Relaxed structures from a DFT study of InCp adsorbed on hydroxylated α-Al2O3(0001), with 15.3 bridging OH per nm²

They can include metastable forms and reference structures, such as a clean host or a free molecule. Learned potentials proposed many of the starting structures, and made any amorphous part.

The free adsorbate (C5H5In), relaxed in r2SCAN+rVV10:
11
C5H5In
In -0.091 -0.991 1.865
C 1.073 0.568 0.127
C -0.196 1.146 0.372
C -1.182 0.27 -0.141
C -0.523 -0.849 -0.704
C 0.871 -0.665 -0.538
H 2.029 1.003 0.38
H -0.378 2.1 0.845
H -2.249 0.439 -0.13
H -0.999 -1.685 -1.195
H 1.645 -1.335 -0.882

A slab (Al49C5H26InO84), relaxed in r2SCAN+rVV10 with the first 35 atoms held:
165
Lattice="12.5758 0 0 -6.2879 10.891 0 0 0 28" pbc="T T F"
Al 0.001 0 5
Al 8.085 1.556 5
Al 3.594 3.112 5
Al -0.897 4.668 5
Al 7.187 6.224 5
Al 2.696 7.78 5
Al -1.796 9.335 5
O 11.002 0.59 5.137
O 1.299 1.069 5.137
O 3.871 1.453 5.137
O 6.511 2.146 5.137
O 9.383 2.625 5.137
O -0.621 3.009 5.137
O 2.019 3.702 5.137
O 4.892 4.181 5.137
O 7.464 4.565 5.137
O -2.472 5.258 5.137
O 0.401 5.737 5.137
O 2.972 6.121 5.137
O 5.612 6.814 5.137
O -4.091 7.293 5.137
O -1.519 7.677 5.137
O 1.121 8.369 5.137
O 3.994 8.848 5.137
O 6.565 9.233 5.137
O -3.37 9.925 5.137
O -0.498 10.404 5.137
O 2.074 10.789 5.137
Al 5.391 1.038 6.002
Al 0.899 2.594 6.002
Al 8.984 4.149 6.002
Al 4.492 5.705 6.002
Al 0.001 7.261 6.002
Al -4.49 8.817 6.002
Al 3.594 10.373 6.002
Al 2.695 0.519 6.28
Al 10.78 2.075 6.281
Al 6.289 3.631 6.281
Al 1.797 5.187 6.281
Al -2.694 6.742 6.281
Al 5.39 8.298 6.282
Al 0.899 9.854 6.281
O 4.275 0.065 7.28
O 6.788 0.559 7.279
O 9.597 0.933 7.279
O -0.218 1.622 7.279
O 2.297 2.115 7.276
O 5.106 2.489 7.278
O 7.868 3.177 7.281
O 10.381 3.671 7.278
O 0.614 4.045 7.278
O 3.378 4.733 7.279
O 5.89 5.226 7.279
O 8.699 5.601 7.279
O -1.115 6.289 7.281
O 1.399 6.782 7.279
O 4.208 7.156 7.28
O 6.97 7.844 7.281
O -3.093 8.338 7.279
O -0.283 8.712 7.279
O 2.479 9.4 7.281
O 4.992 9.894 7.278
O -4.774 10.267 7.279
Al 0 -0.001 8.149
Al 3.593 3.111 8.148
Al -1.795 9.333 8.148
Al 8.086 1.555 8.152
Al -0.898 4.667 8.152
Al 7.187 6.221 8.153
Al 2.696 7.777 8.152
Al 5.388 1.039 8.609
Al 0.894 2.596 8.61
Al 8.98 4.149 8.613
Al 4.489 5.705 8.613
Al -0.001 7.261 8.612
Al -4.495 8.817 8.612
Al 3.59 10.372 8.612
O 8.359 0.12 9.465
O 11.184 0.477 9.468
O 1.107 0.962 9.456
O 3.868 1.674 9.458
O 6.694 2.033 9.469
O 9.196 2.519 9.467
O -0.624 3.232 9.464
O 2.203 3.594 9.461
O 4.706 4.074 9.467
O 7.462 4.788 9.465
O -2.29 5.145 9.468
O 0.213 5.631 9.467
O 2.97 6.343 9.465
O 5.796 6.7 9.469
O 8.299 7.189 9.469
O -1.523 7.9 9.462
O 1.305 8.257 9.468
O 3.807 8.743 9.467
O 6.562 9.454 9.463
O -3.187 9.814 9.472
O -0.685 10.3 9.468
Al 2.685 0.522 10.376
Al 10.78 2.072 10.389
Al 6.29 3.628 10.39
Al 1.797 5.184 10.39
Al -2.695 6.741 10.388
Al 5.39 8.296 10.39
Al 0.902 9.852 10.389
Al 12.553 0.017 10.719
Al 8.063 1.575 10.725
Al 3.571 3.131 10.717
Al -0.922 4.687 10.724
Al 7.163 6.243 10.726
Al 2.673 7.798 10.724
Al -1.814 9.351 10.715
O 4.081 0 11.623
O 6.936 0.444 11.611
H 4.829 0.627 11.607
O 9.605 1.099 11.569
O -0.418 1.541 11.626
O 2.428 2.002 11.569
H 0.333 2.161 11.629
O 5.109 2.648 11.566
O 7.66 3.096 11.629
O -2.046 3.554 11.61
O 0.619 4.212 11.569
O 3.168 4.646 11.633
O 6.037 5.109 11.61
O 8.706 5.771 11.57
O -1.322 6.211 11.626
O 1.546 6.666 11.608
H -0.566 6.821 11.647
O 4.214 7.321 11.569
O 6.762 7.764 11.63
O -2.935 8.23 11.621
O -0.275 8.879 11.564
O 2.272 9.32 11.628
O 5.142 9.779 11.611
O -4.767 10.437 11.568
H 8.413 3.711 11.654
H 3.921 5.261 11.657
H 7.513 8.38 11.659
H 3.025 9.934 11.654
H 7.318 0.159 12.444
H 2.732 1.755 12.446
H -1.659 3.276 12.443
H 6.421 4.826 12.443
H 1.926 6.388 12.445
H -2.526 7.924 12.435
H 5.534 9.495 12.441
H 9.77 1.351 12.477
H 5.273 2.882 12.479
H 0.782 4.459 12.479
H 8.872 6.024 12.478
H 4.382 7.574 12.476
H -0.1 9.099 12.479
H -4.634 10.716 12.476
H 1.031 1.171 13.88
H 3.073 2.915 14.098
In -2.252 10.615 14.405
C 1.797 1.161 14.647
C 2.864 2.091 14.768
C 1.812 0.334 15.801
C 3.527 1.831 15.994
H -5.177 10.431 16.017
H 4.372 2.382 16.383
C 2.872 0.756 16.631
H 3.148 0.32 17.579

A slab (Al49C5H26InO84), relaxed in r2SCAN+rVV10 with the first 35 atoms held:
165
Lattice="12.5758 0 0 -6.2879 10.891 0 0 0 28" pbc="T T F"
Al 0.001 0 5
Al 8.085 1.556 5
Al 3.594 3.112 5
Al -0.897 4.668 5
Al 7.187 6.224 5
Al 2.696 7.78 5
Al -1.796 9.335 5
O 11.002 0.59 5.137
O 1.299 1.069 5.137
O 3.871 1.453 5.137
O 6.511 2.146 5.137
O 9.383 2.625 5.137
O -0.621 3.009 5.137
O 2.019 3.702 5.137
O 4.892 4.181 5.137
O 7.464 4.565 5.137
O -2.472 5.258 5.137
O 0.401 5.737 5.137
O 2.972 6.121 5.137
O 5.612 6.814 5.137
O -4.091 7.293 5.137
O -1.519 7.677 5.137
O 1.121 8.369 5.137
O 3.994 8.848 5.137
O 6.565 9.233 5.137
O -3.37 9.925 5.137
O -0.498 10.404 5.137
O 2.074 10.789 5.137
Al 5.391 1.038 6.002
Al 0.899 2.594 6.002
Al 8.984 4.149 6.002
Al 4.492 5.705 6.002
Al 0.001 7.261 6.002
Al -4.49 8.817 6.002
Al 3.594 10.373 6.002
Al 2.695 0.519 6.28
Al 10.78 2.075 6.281
Al 6.289 3.631 6.281
Al 1.797 5.187 6.281
Al -2.694 6.742 6.281
Al 5.39 8.298 6.282
Al 0.899 9.854 6.281
O 4.275 0.065 7.28
O 6.789 0.559 7.279
O 9.597 0.933 7.279
O -0.217 1.622 7.279
O 2.297 2.115 7.276
O 5.107 2.489 7.278
O 7.868 3.177 7.281
O 10.382 3.671 7.278
O 0.614 4.045 7.278
O 3.378 4.733 7.279
O 5.891 5.227 7.279
O 8.699 5.601 7.279
O -1.114 6.289 7.281
O 1.399 6.782 7.279
O 4.208 7.156 7.28
O 6.971 7.845 7.281
O -3.092 8.339 7.279
O -0.283 8.713 7.279
O 2.479 9.4 7.281
O 4.992 9.894 7.278
O -4.774 10.268 7.279
Al 0.001 0 8.149
Al 3.594 3.111 8.148
Al -1.795 9.334 8.148
Al 8.087 1.555 8.152
Al -0.898 4.667 8.152
Al 7.188 6.222 8.153
Al 2.697 7.778 8.152
Al 5.389 1.039 8.609
Al 0.895 2.597 8.61
Al 8.98 4.15 8.613
Al 4.49 5.706 8.613
Al -0.001 7.261 8.612
Al -4.495 8.817 8.612
Al 3.591 10.373 8.612
O 8.36 0.121 9.465
O 11.185 0.477 9.468
O 1.108 0.963 9.458
O 3.869 1.675 9.459
O 6.695 2.033 9.468
O 9.197 2.52 9.467
O -0.623 3.232 9.464
O 2.204 3.594 9.461
O 4.707 4.075 9.467
O 7.462 4.789 9.465
O -2.289 5.146 9.468
O 0.213 5.631 9.467
O 2.971 6.343 9.465
O 5.797 6.701 9.469
O 8.299 7.189 9.469
O -1.523 7.901 9.462
O 1.306 8.257 9.467
O 3.808 8.743 9.467
O 6.564 9.456 9.464
O -3.187 9.815 9.473
O -0.685 10.3 9.468
Al 2.686 0.523 10.378
Al 10.78 2.073 10.389
Al 6.291 3.629 10.389
Al 1.798 5.184 10.39
Al -2.694 6.741 10.388
Al 5.391 8.296 10.39
Al 0.903 9.852 10.389
Al 12.553 0.018 10.719
Al 8.064 1.576 10.725
Al 3.573 3.132 10.716
Al -0.921 4.688 10.724
Al 7.164 6.244 10.726
Al 2.674 7.798 10.724
Al -1.813 9.351 10.715
O 4.084 0.001 11.623
O 6.936 0.444 11.611
H 4.832 0.627 11.604
O 9.605 1.099 11.569
O -0.417 1.542 11.626
O 2.433 2.003 11.572
H 0.332 2.163 11.628
O 5.112 2.648 11.564
O 7.661 3.096 11.629
O -2.046 3.555 11.609
O 0.62 4.211 11.568
O 3.17 4.647 11.632
O 6.038 5.109 11.609
O 8.707 5.772 11.57
O -1.321 6.211 11.626
O 1.547 6.666 11.608
H -0.565 6.821 11.647
O 4.215 7.322 11.569
O 6.763 7.765 11.63
O -2.934 8.23 11.62
O -0.274 8.879 11.563
O 2.272 9.32 11.628
O 5.142 9.78 11.611
O -4.766 10.441 11.573
H 8.414 3.711 11.654
H 3.922 5.263 11.657
H 7.514 8.381 11.66
H 3.026 9.934 11.654
H 7.318 0.158 12.444
H 2.749 1.755 12.445
H -1.661 3.278 12.444
H 6.421 4.826 12.443
H 1.925 6.388 12.445
H -2.526 7.926 12.436
H 5.534 9.497 12.441
H 9.771 1.35 12.477
H 5.281 2.874 12.478
H 0.789 4.451 12.479
H 8.872 6.025 12.478
H 4.382 7.574 12.477
H -0.097 9.092 12.479
H -4.641 10.734 12.478
H 1.139 1.281 13.902
H 3.262 2.928 14.088
In -2.217 10.59 14.39
C 1.911 1.24 14.661
C 3.024 2.117 14.766
C 1.899 0.418 15.817
C 3.688 1.83 15.985
H -5.125 10.552 16.044
H 4.562 2.34 16.362
C 2.988 0.79 16.633
H 3.252 0.343 17.579

A slab (Al49C5H26InO84), relaxed in r2SCAN+rVV10 with the first 35 atoms held:
165
Lattice="12.5758 0 0 -6.2879 10.891 0 0 0 28" pbc="T T F"
Al 0.001 0 5
Al 8.085 1.556 5
Al 3.594 3.112 5
Al -0.897 4.668 5
Al 7.187 6.224 5
Al 2.696 7.78 5
Al -1.796 9.335 5
O 11.002 0.59 5.137
O 1.299 1.069 5.137
O 3.871 1.453 5.137
O 6.511 2.146 5.137
O 9.383 2.625 5.137
O -0.621 3.009 5.137
O 2.019 3.702 5.137
O 4.892 4.181 5.137
O 7.464 4.565 5.137
O -2.472 5.258 5.137
O 0.401 5.737 5.137
O 2.972 6.121 5.137
O 5.612 6.814 5.137
O -4.091 7.293 5.137
O -1.519 7.677 5.137
O 1.121 8.369 5.137
O 3.994 8.848 5.137
O 6.565 9.233 5.137
O -3.37 9.925 5.137
O -0.498 10.404 5.137
O 2.074 10.789 5.137
Al 5.391 1.038 6.002
Al 0.899 2.594 6.002
Al 8.984 4.149 6.002
Al 4.492 5.705 6.002
Al 0.001 7.261 6.002
Al -4.49 8.817 6.002
Al 3.594 10.373 6.002
Al 2.696 0.519 6.281
Al 10.78 2.075 6.281
Al 6.289 3.631 6.281
Al 1.797 5.187 6.28
Al -2.694 6.742 6.281
Al 5.391 8.299 6.282
Al 0.899 9.854 6.281
O 4.276 0.066 7.281
O 6.789 0.559 7.278
O 9.598 0.933 7.279
O -0.216 1.621 7.28
O 2.298 2.115 7.277
O 5.107 2.489 7.279
O 7.869 3.177 7.281
O 10.382 3.671 7.277
O 0.616 4.044 7.279
O 3.377 4.733 7.28
O 5.89 5.227 7.279
O 8.699 5.601 7.279
O -1.115 6.289 7.279
O 1.4 6.783 7.278
O 4.208 7.156 7.28
O 6.97 7.845 7.281
O -3.092 8.338 7.278
O -0.283 8.712 7.279
O 2.479 9.401 7.281
O 4.992 9.894 7.279
O -4.775 10.268 7.279
Al 3.595 3.11 8.147
Al 8.087 1.554 8.152
Al -0.898 4.667 8.15
Al 7.188 6.222 8.152
Al 2.696 7.779 8.152
Al -1.796 9.334 8.152
Al -6.287 10.889 8.152
Al 5.39 1.037 8.611
Al 0.895 2.594 8.611
Al 8.981 4.15 8.613
Al 4.491 5.706 8.611
Al -0.003 7.264 8.61
Al -4.494 8.816 8.612
Al 3.591 10.373 8.613
O 8.361 0.12 9.465
O 11.187 0.477 9.469
O 1.114 0.965 9.467
O 3.869 1.675 9.462
O 6.697 2.033 9.466
O 9.198 2.52 9.467
O -0.625 3.231 9.46
O 2.208 3.589 9.466
O 4.706 4.075 9.467
O 7.462 4.788 9.464
O -2.288 5.146 9.468
O 0.212 5.632 9.459
O 2.971 6.341 9.466
O 5.796 6.701 9.468
O 8.299 7.187 9.467
O -1.521 7.9 9.464
O 1.305 8.258 9.467
O 3.807 8.742 9.468
O 6.564 9.456 9.465
O -3.187 9.813 9.468
O -0.684 10.299 9.467
Al 2.696 0.516 10.386
Al 10.781 2.074 10.391
Al 6.294 3.629 10.388
Al 1.791 5.186 10.377
Al -2.693 6.74 10.39
Al 5.392 8.296 10.39
Al 0.9 9.853 10.389
Al 12.554 0.019 10.723
Al 8.065 1.576 10.724
Al 3.579 3.124 10.713
Al -0.919 4.687 10.722
Al 7.165 6.243 10.725
Al 2.673 7.799 10.725
Al -1.819 9.354 10.723
O 0.632 4.207 11.542
O 6.939 0.444 11.61
H 4.824 0.598 11.646
O 9.607 1.101 11.571
O -0.416 1.544 11.626
O 2.454 2.004 11.617
H 0.336 2.161 11.622
O 5.118 2.651 11.562
O 7.661 3.097 11.627
O -2.042 3.557 11.611
O 3.181 4.657 11.627
O 6.033 5.112 11.604
H 3.933 5.279 11.618
O 8.707 5.765 11.568
O -1.317 6.208 11.629
O 1.536 6.668 11.595
H -0.565 6.825 11.642
O 4.213 7.319 11.571
O 6.762 7.764 11.629
O -2.944 8.222 11.609
O -0.278 8.881 11.57
O 2.271 9.319 11.63
O 5.141 9.778 11.61
O -4.767 10.438 11.568
O -2.22 10.877 11.627
H 8.412 3.715 11.654
H 7.516 8.377 11.653
H 3.024 9.934 11.655
H 7.327 0.164 12.442
H 2.854 1.697 12.435
H -2.559 7.941 12.442
H 5.527 9.497 12.443
H 9.771 1.358 12.478
H 5.31 2.865 12.475
H -1.668 3.292 12.455
H 0.821 4.408 12.459
H 6.391 4.839 12.452
H 8.876 6.005 12.478
H 1.854 6.412 12.463
H 4.381 7.57 12.479
H -0.114 9.142 12.476
H -4.6 10.687 12.477
H 0.596 2.714 13.872
H 0.273 5.399 14.108
In 3.39 4.312 14.443
C 0.957 3.34 14.677
C 0.817 4.749 14.784
C 1.618 2.884 15.844
C 1.392 5.15 16.02
H 1.86 1.855 16.069
H 1.421 6.159 16.403
C 1.876 3.999 16.672
H 2.373 3.975 17.63

A slab (Al49C5H26InO84), relaxed in r2SCAN+rVV10 with the first 35 atoms held:
165
Lattice="12.5758 0 0 -6.2879 10.891 0 0 0 28" pbc="T T F"
Al 0.001 0 5
Al 8.085 1.556 5
Al 3.594 3.112 5
Al -0.897 4.668 5
Al 7.187 6.224 5
Al 2.696 7.78 5
Al -1.796 9.335 5
O 11.002 0.59 5.137
O 1.299 1.069 5.137
O 3.871 1.453 5.137
O 6.511 2.146 5.137
O 9.383 2.625 5.137
O -0.621 3.009 5.137
O 2.019 3.702 5.137
O 4.892 4.181 5.137
O 7.464 4.565 5.137
O -2.472 5.258 5.137
O 0.401 5.737 5.137
O 2.972 6.121 5.137
O 5.612 6.814 5.137
O -4.091 7.293 5.137
O -1.519 7.677 5.137
O 1.121 8.369 5.137
O 3.994 8.848 5.137
O 6.565 9.233 5.137
O -3.37 9.925 5.137
O -0.498 10.404 5.137
O 2.074 10.789 5.137
Al 5.391 1.038 6.002
Al 0.899 2.594 6.002
Al 8.984 4.149 6.002
Al 4.492 5.705 6.002
Al 0.001 7.261 6.002
Al -4.49 8.817 6.002
Al 3.594 10.373 6.002
Al 2.696 0.519 6.28
Al 10.78 2.075 6.28
Al 6.289 3.631 6.281
Al 1.797 5.187 6.281
Al -2.694 6.742 6.281
Al 5.39 8.298 6.281
Al 0.899 9.854 6.281
O 4.276 0.066 7.281
O 6.789 0.559 7.279
O 9.597 0.933 7.279
O -0.217 1.622 7.279
O 2.298 2.116 7.277
O 5.107 2.489 7.279
O 7.869 3.177 7.281
O 10.382 3.671 7.279
O 0.615 4.045 7.28
O 3.377 4.733 7.282
O 5.89 5.227 7.279
O 8.699 5.6 7.279
O -1.114 6.289 7.281
O 1.399 6.782 7.279
O 4.208 7.156 7.28
O 6.971 7.844 7.28
O -3.092 8.338 7.278
O -0.283 8.712 7.28
O 2.479 9.401 7.281
O 4.991 9.895 7.277
O -4.774 10.268 7.277
Al 0.002 -0.001 8.145
Al 8.086 1.555 8.151
Al 3.595 3.11 8.153
Al -0.897 4.667 8.152
Al 7.187 6.222 8.151
Al 2.696 7.778 8.152
Al -1.795 9.334 8.151
Al 5.388 1.038 8.612
Al 0.896 2.595 8.61
Al 8.98 4.151 8.612
Al 4.489 5.705 8.613
Al -0.002 7.262 8.613
Al -4.493 8.817 8.61
Al 3.59 10.373 8.611
O 8.361 0.121 9.466
O 11.184 0.479 9.468
O 1.112 0.964 9.458
O 3.868 1.676 9.465
O 6.695 2.034 9.468
O 9.197 2.521 9.467
O -0.623 3.231 9.465
O 2.203 3.589 9.47
O 4.705 4.075 9.468
O 7.461 4.788 9.464
O -2.288 5.145 9.469
O 0.215 5.631 9.467
O 2.971 6.344 9.466
O 5.795 6.701 9.469
O 8.299 7.188 9.467
O -1.521 7.899 9.465
O 1.305 8.257 9.469
O 3.807 8.745 9.467
O 6.559 9.453 9.455
O -3.184 9.812 9.463
O -0.683 10.299 9.467
Al 2.696 0.517 10.384
Al 10.778 2.074 10.386
Al 6.289 3.629 10.389
Al 1.799 5.185 10.389
Al -2.693 6.741 10.391
Al 5.39 8.296 10.387
Al 0.9 9.853 10.39
Al 12.558 0.014 10.707
Al 8.063 1.576 10.723
Al 3.571 3.13 10.726
Al -0.919 4.689 10.724
Al 7.164 6.242 10.723
Al 2.673 7.8 10.724
Al -1.817 9.355 10.722
O -4.764 10.431 11.539
O 6.939 0.444 11.611
H 4.823 0.602 11.649
O 9.606 1.104 11.575
O -0.406 1.542 11.619
O 2.441 1.998 11.608
H 0.345 2.163 11.615
O 5.112 2.654 11.569
O 7.662 3.097 11.628
O -2.042 3.553 11.61
H 8.413 3.715 11.65
O 0.621 4.21 11.57
O 3.17 4.652 11.63
O 6.039 5.112 11.611
O 8.705 5.768 11.57
O -1.323 6.209 11.629
O 1.549 6.666 11.611
O 4.216 7.328 11.572
O 6.769 7.769 11.624
O -2.947 8.227 11.61
H 7.526 8.381 11.62
O -0.277 8.878 11.568
O 2.273 9.321 11.63
O 5.147 9.784 11.613
O -2.217 10.877 11.628
H 3.924 5.265 11.654
H -0.572 6.826 11.654
H 3.025 9.936 11.656
H 7.328 0.16 12.441
H 2.808 1.71 12.448
H 6.429 4.829 12.441
H 1.938 6.384 12.441
H 5.544 9.505 12.442
H 9.75 1.389 12.478
H 5.28 2.905 12.477
H -1.661 3.286 12.45
H 0.786 4.465 12.477
H 8.874 6.019 12.477
H 4.377 7.594 12.476
H -2.573 7.953 12.451
H -0.109 9.125 12.477
H -4.61 10.641 12.461
H 7.232 8.91 13.892
H -3.265 10.623 13.937
In 0.063 1.145 14.624
C -5.126 9.623 14.678
C -4.034 10.532 14.697
C 2.231 0.318 15.943
C 6.762 9.746 15.91
H 5.897 9.173 16.211
H 2.946 1.058 16.272
C -5.149 10.719 16.691
H 0.857 0.145 17.684
